Relaxed surfaces of O3Gd2 (P63mc)

Miller indices refer to the conventional cell with roughly a = 3.7 Å, c = 24.3 Å. A slab's termination, or an adsorbate's site, needn't be the most stable one. Unless it was free, the lattice is the bulk crystal's, which may come from another functional.

A (0001) slab (16 Gd and 24 O atoms), relaxed in r2SCAN+rVV10 with the first 22 atoms held:
40
Lattice="3.6809 0 0 0 6.3756 0 0 0 37.565" pbc="T T F"
O 1.84 1.063 11.926
O 0 4.25 11.926
O 0 0 13.64
O 1.84 3.188 13.64
Gd 1.84 1.063 14.325
Gd 0 4.25 14.325
O 0 2.125 15.731
O 1.84 5.313 15.731
Gd 0 0 17.252
Gd 1.84 3.188 17.252
O 1.84 1.063 17.846
O 0 4.25 17.846
O 0 0 19.719
O 1.84 3.188 19.719
Gd 0 2.125 20.407
Gd 1.84 5.313 20.407
O 1.84 1.063 21.833
O 0 4.25 21.833
Gd 0 0 23.352
Gd 1.84 3.188 23.352
O 0 2.125 23.955
O 1.84 5.313 23.955
O 1.84 3.187 7.676
O 0 6.375 7.676
Gd 1.84 1.062 8.338
Gd 0 4.25 8.338
O 0 2.125 9.82
O 1.84 5.312 9.82
Gd 0 0 11.283
Gd 1.84 3.188 11.283
O 0 0.001 25.698
O 1.84 3.188 25.698
Gd 0 2.126 26.332
Gd 1.84 5.314 26.332
O 1.84 1.063 27.795
O 0 4.251 27.795
Gd 0 0 29.277
Gd 1.84 3.187 29.277
O 0 2.125 29.938
O 1.84 5.313 29.938

A (11-20) slab (48 Gd and 72 O atoms), relaxed in r2SCAN+rVV10 with the first 40 atoms held:
120
Lattice="6.3756 0 0 0 24.0578 0 0 0 24.5823" pbc="T T F"
Gd 2.125 0.616 11.371
O 4.25 2.042 11.371
Gd 0 3.561 11.371
O 2.125 4.164 11.371
O 0 5.878 11.371
Gd 2.125 6.563 11.371
O 4.25 7.969 11.371
Gd 0 9.49 11.371
O 2.125 10.084 11.371
O 0 11.957 11.371
Gd 4.25 12.645 11.371
O 2.125 14.071 11.371
Gd 0 15.59 11.371
O 4.25 16.193 11.371
O 0 17.907 11.371
Gd 4.25 18.592 11.371
O 2.125 19.998 11.371
Gd 0 21.519 11.371
O 4.25 22.113 11.371
O 0 23.986 11.371
Gd 5.313 0.616 13.211
O 1.063 2.042 13.211
Gd 3.188 3.561 13.211
O 5.313 4.164 13.211
O 3.188 5.878 13.211
Gd 5.313 6.563 13.211
O 1.063 7.969 13.211
Gd 3.188 9.49 13.211
O 5.313 10.084 13.211
O 3.188 11.957 13.211
Gd 1.063 12.645 13.211
O 5.313 14.071 13.211
Gd 3.188 15.59 13.211
O 1.063 16.193 13.211
O 3.188 17.907 13.211
Gd 1.063 18.592 13.211
O 5.313 19.998 13.211
Gd 3.188 21.519 13.211
O 1.063 22.113 13.211
O 3.188 23.986 13.211
O 4.573 11.149 6.823
O 1.803 23.178 6.823
Gd 3.147 0.757 7.283
Gd 3.229 12.786 7.283
O 2.347 2.808 7.531
O 4.029 14.837 7.531
O 5.174 1.755 7.646
Gd 5.806 9.702 7.63
O 1.201 13.784 7.646
Gd 0.569 21.731 7.63
O 0.3 5.717 7.673
O 6.076 17.746 7.673
Gd 0.231 3.371 7.879
Gd 2.125 6.874 7.915
Gd 6.144 15.4 7.879
Gd 4.251 18.903 7.915
O 1.417 10.652 8.032
O 4.959 22.681 8.032
O 4.101 8.119 8.119
O 2.275 20.148 8.119
O 3.302 0.285 9.414
Gd 5.618 0.405 9.408
O 3.076 5.701 9.353
Gd 5.313 6.454 9.425
Gd 3.048 9.834 9.387
O 3.074 12.314 9.414
Gd 0.758 12.434 9.408
O 3.3 17.73 9.353
Gd 1.063 18.482 9.425
Gd 3.327 21.862 9.387
O 5.286 4.165 9.496
O 1.076 7.959 9.496
O 1.089 16.194 9.496
O 5.299 19.988 9.496
Gd 3.229 3.325 9.601
O 5.256 10.397 9.597
Gd 3.147 15.354 9.601
O 1.119 22.425 9.597
O 0.931 2.114 9.795
O 5.445 14.143 9.795
O 4.12 2.114 14.787
O 2.256 14.143 14.787
Gd 0.042 3.324 14.98
O 2.07 10.397 14.986
Gd 6.334 15.353 14.98
O 4.306 22.426 14.986
O 2.099 4.164 15.086
O 4.264 7.959 15.086
O 4.276 16.193 15.086
O 2.111 19.987 15.086
O 0.116 0.284 15.169
Gd 2.432 0.403 15.175
O 6.264 5.701 15.23
Gd 2.125 6.453 15.158
Gd 6.236 9.834 15.196
O 6.26 12.313 15.169
Gd 3.943 12.432 15.175
O 0.111 17.729 15.23
Gd 4.25 18.482 15.158
Gd 0.139 21.863 15.196
O 0.913 8.119 16.463
O 5.462 20.148 16.463
O 4.605 10.651 16.551
O 1.771 22.68 16.551
Gd 3.421 3.37 16.704
Gd 5.313 6.874 16.667
Gd 2.955 15.399 16.704
Gd 1.062 18.903 16.667
O 1.989 1.753 16.938
O 3.488 5.717 16.909
O 4.386 13.782 16.938
O 2.887 17.745 16.909
Gd 2.618 9.701 16.953
Gd 3.757 21.73 16.953
O 5.536 2.806 17.051
O 0.84 14.835 17.051
Gd 6.337 0.756 17.3
Gd 0.039 12.785 17.3
O 1.384 11.149 17.758
O 4.991 23.178 17.758

A (10-10) slab (32 Gd and 48 O atoms), relaxed in r2SCAN+rVV10 with the first 28 atoms held:
80
Lattice="3.6809 0 0 0 24.0578 0 0 0 27.0685" pbc="T T F"
O 1.84 0.072 11.94
Gd 1.84 2.539 11.94
O 1.84 6.151 11.94
Gd 1.84 8.468 11.94
O 1.84 12.101 11.94
Gd 1.84 14.568 11.94
O 1.84 18.179 11.94
Gd 1.84 20.496 11.94
O 0 1.945 13.003
Gd 0 5.466 13.003
O 0 7.865 13.003
Gd 0 11.413 13.003
O 0 16.089 13.003
O 0 22.016 13.003
O 1.84 4.06 14.066
O 1.84 9.987 14.066
O 1.84 13.974 14.066
Gd 1.84 17.495 14.066
O 1.84 19.894 14.066
Gd 1.84 23.442 14.066
O 0 0.072 15.128
Gd 0 2.539 15.128
O 0 6.151 15.128
Gd 0 8.468 15.128
O 0 12.101 15.128
Gd 0 14.568 15.128
O 0 18.179 15.128
Gd 0 20.496 15.128
O 0 1.153 7.218
O 1.84 15.338 7.395
O 1.84 19.9 7.463
Gd 1.84 0.105 7.774
Gd 1.84 17.516 7.915
O 1.84 9.85 8.176
O 1.84 3.855 8.32
Gd 0 20.556 8.401
Gd 0 14.566 8.49
O 0 6.342 8.636
Gd 0 2.862 8.699
Gd 0 8.58 8.706
O 0 22.82 8.694
O 0 18.226 8.82
O 0 12.497 8.893
Gd 1.84 5.698 9.637
O 1.84 1.185 9.668
Gd 1.84 11.364 9.665
O 1.84 16.36 9.832
O 1.84 7.919 9.903
O 0 20.739 10.63
O 0 14.606 10.752
O 0 3.808 10.937
O 0 10.034 10.944
Gd 0 17.176 10.918
Gd 0 23.553 10.87
O 1.84 15.837 16.132
O 1.84 22.063 16.125
Gd 1.84 5.148 16.15
Gd 1.84 11.525 16.198
O 1.84 2.577 16.317
O 1.84 8.707 16.439
O 0 4.331 17.237
O 0 19.947 17.165
O 0 13.215 17.4
Gd 0 17.727 17.431
Gd 0 23.394 17.404
O 1.84 0.468 18.176
O 1.84 6.197 18.25
O 1.84 10.791 18.374
Gd 1.84 14.891 18.37
O 1.84 18.37 18.432
Gd 1.84 20.608 18.362
Gd 1.84 2.537 18.578
Gd 1.84 8.527 18.667
O 0 15.885 18.75
O 0 21.878 18.892
Gd 0 5.487 19.154
Gd 0 12.134 19.293
O 0 7.871 19.606
O 0 3.309 19.674
O 1.84 13.182 19.85

A (11-22) slab (48 Gd and 72 O atoms), relaxed in r2SCAN+rVV10 with the first 46 atoms held:
120
Lattice="6.3756 0 0 0 24.3377 0 0 0 26.0657" pbc="T T F"
O 4.25 6.764 11.099
O 5.313 18.933 11.099
Gd 0 8.267 11.329
Gd 3.188 20.436 11.329
O 2.125 8.854 11.418
O 1.063 21.023 11.418
O 0 10.706 11.702
O 3.188 22.875 11.702
Gd 4.25 11.386 11.806
Gd 5.313 23.555 11.806
O 1.063 0.627 12.021
O 2.125 12.795 12.021
Gd 3.188 2.129 12.251
O 5.313 2.724 12.342
Gd 0 14.297 12.251
O 4.25 14.893 12.342
O 3.188 4.419 12.602
O 0 16.588 12.602
Gd 5.313 5.096 12.705
Gd 4.25 17.265 12.705
O 1.063 6.486 12.918
O 2.125 18.654 12.918
Gd 3.188 7.989 13.148
Gd 0 20.158 13.148
O 5.313 8.576 13.238
O 4.25 20.745 13.238
O 3.188 10.427 13.521
O 0 22.596 13.521
Gd 1.063 11.107 13.625
Gd 2.125 23.276 13.625
O 4.25 0.348 13.841
O 5.313 12.517 13.841
Gd 0 1.85 14.071
Gd 3.188 14.019 14.071
O 2.125 2.446 14.162
O 1.063 14.615 14.162
O 0 4.141 14.421
O 3.188 16.309 14.421
Gd 2.125 4.817 14.525
Gd 1.063 16.986 14.525
O 4.25 6.207 14.737
O 5.313 18.376 14.737
Gd 0 7.711 14.967
Gd 3.188 19.88 14.967
O 2.125 8.298 15.057
O 1.063 20.467 15.057
O 4.803 11.056 6.882
O 4.76 23.225 6.882
Gd 5.824 9.337 7.289
Gd 3.74 21.505 7.289
Gd 5.601 0.283 8.288
O 4.512 7.985 8.253
Gd 3.962 12.452 8.288
O 5.052 20.154 8.253
O 5.201 2.538 8.371
O 4.362 14.706 8.371
O 1.315 1.114 8.659
Gd 3.067 2.705 8.661
O 1.873 13.283 8.659
Gd 0.121 14.874 8.66
O 0.828 9.894 8.758
O 2.359 22.063 8.758
O 3.254 4.898 8.896
O 6.309 17.067 8.896
Gd 5.144 5.965 9.196
Gd 4.42 18.134 9.196
Gd 2.632 8.645 9.37
Gd 0.556 20.814 9.369
O 0.911 7.08 9.551
O 2.277 19.248 9.551
O 3.332 10.884 9.761
O 6.231 23.053 9.761
Gd 1.111 11.707 10.107
Gd 2.077 23.876 10.107
O 4.13 0.83 10.152
O 5.433 12.998 10.152
Gd 6.335 2.483 10.411
Gd 3.229 14.652 10.41
O 2.088 3.072 10.542
O 1.1 15.241 10.541
O 6.261 4.678 10.606
O 3.302 16.847 10.606
Gd 2.088 5.354 10.848
Gd 1.099 17.523 10.848
O 0.049 10.251 15.28
O 3.139 22.42 15.28
O 1.027 0.085 15.475
O 2.16 12.253 15.476
Gd 4.112 10.542 15.65
Gd 5.453 22.711 15.65
Gd 3.216 1.466 15.901
O 5.29 2.284 15.935
Gd 6.347 13.636 15.901
O 4.274 14.453 15.935
O 3.008 3.686 16.354
O 0.179 15.855 16.354
Gd 5.22 4.549 16.494
O 1.033 5.892 16.47
O 5.018 8.534 16.492
Gd 4.343 16.719 16.494
O 2.155 18.061 16.47
O 4.545 20.703 16.492
Gd 3.153 7.651 16.913
Gd 0.035 19.819 16.913
O 4.985 12.006 17.065
O 4.579 24.175 17.065
Gd 0.796 10.885 17.224
Gd 2.394 23.052 17.225
O 2.624 9.809 17.425
O 0.564 21.977 17.425
Gd 6.31 1.259 17.579
Gd 3.254 13.428 17.58
O 2.05 0.863 17.814
O 1.139 13.034 17.814
O 3.805 5.778 17.948
O 5.759 17.947 17.949
Gd 1.97 4.578 17.976
Gd 1.218 16.747 17.976
O 0.055 3.445 18.086
O 3.133 15.614 18.087
